Relaxed structures: Fm-3m PbF2(111) on P63/mmc MoS2(0001)

4 cells of PbF2(111) on 7 of MoS2(0001), with [1-10] along [5-4-10]; the film is strained by +0.8% and +0.8% in the plane and −0.8% along its normal. The learned potential PET-MAD placed the film on the substrate, for up to three pairs of terminations. DFT then relaxed up to 6 Å on each side of the interface, with the rest of the substrate held and the rest of the film rigid, and the same atoms of each slab alone.

The strained slab of Fm-3m PbF2(111) alone (48 F and 24 Pb atoms), relaxed in r2SCAN+rVV10:
72
Lattice="-1.5874 8.2483 0 -6.3495 -5.4989 0 0 0 32" pbc="T T F"
F -6.366 -1.317 6.985
F -3.191 1.432 6.985
F -7.16 2.808 6.985
F -3.985 5.557 6.985
Pb -4.781 -3.152 7.59
Pb -1.606 -0.403 7.591
Pb -5.575 0.973 7.59
Pb -2.401 3.722 7.59
F -3.985 -0.859 8.483
F -0.81 1.891 8.484
F -4.779 3.265 8.484
F -1.604 6.015 8.485
F -4.779 -3.152 10.01
F -1.604 -0.402 10.01
F -5.573 0.975 10.011
F -2.4 3.723 10.01
Pb -3.986 -0.86 10.923
Pb -0.811 1.89 10.924
Pb -4.78 3.265 10.924
Pb -1.605 6.014 10.924
F -6.366 -1.318 11.766
F -3.192 1.431 11.766
F -7.16 2.806 11.766
F -3.985 5.556 11.766
F -3.985 -0.86 13.476
F -0.811 1.89 13.476
F -4.779 3.264 13.476
F -1.604 6.014 13.476
Pb -6.364 -1.32 14.307
Pb -3.189 1.429 14.307
Pb -7.158 2.804 14.307
Pb -3.983 5.553 14.307
F -4.779 -3.151 15.14
F -1.604 -0.402 15.14
F -5.573 0.973 15.14
F -2.398 3.722 15.14
F -6.366 -1.318 16.85
F -3.192 1.432 16.85
F -7.16 2.806 16.85
F -3.985 5.556 16.85
Pb -4.777 -3.153 17.682
Pb -1.602 -0.404 17.682
Pb -5.57 0.971 17.682
Pb -2.396 3.72 17.682
F -3.985 -0.86 18.515
F -0.81 1.89 18.515
F -4.779 3.264 18.515
F -1.604 6.014 18.515
F -4.779 -3.151 20.225
F -1.604 -0.401 20.225
F -5.573 0.973 20.225
F -2.398 3.723 20.225
Pb -3.987 -0.86 21.078
Pb -0.812 1.89 21.078
Pb -4.781 3.264 21.078
Pb -1.606 6.014 21.078
F -6.365 -1.316 21.997
F -3.191 1.433 21.997
F -7.159 2.808 21.997
F -3.984 5.557 21.997
F -3.986 -0.853 23.524
F -0.811 1.897 23.524
F -4.779 3.272 23.524
F -1.605 6.021 23.524
Pb -6.368 -1.318 24.435
Pb -3.193 1.431 24.435
Pb -7.162 2.806 24.435
Pb -3.987 5.556 24.435
F -4.778 -3.141 25.059
F -1.603 -0.392 25.059
F -5.572 0.983 25.059
F -2.397 3.732 25.059
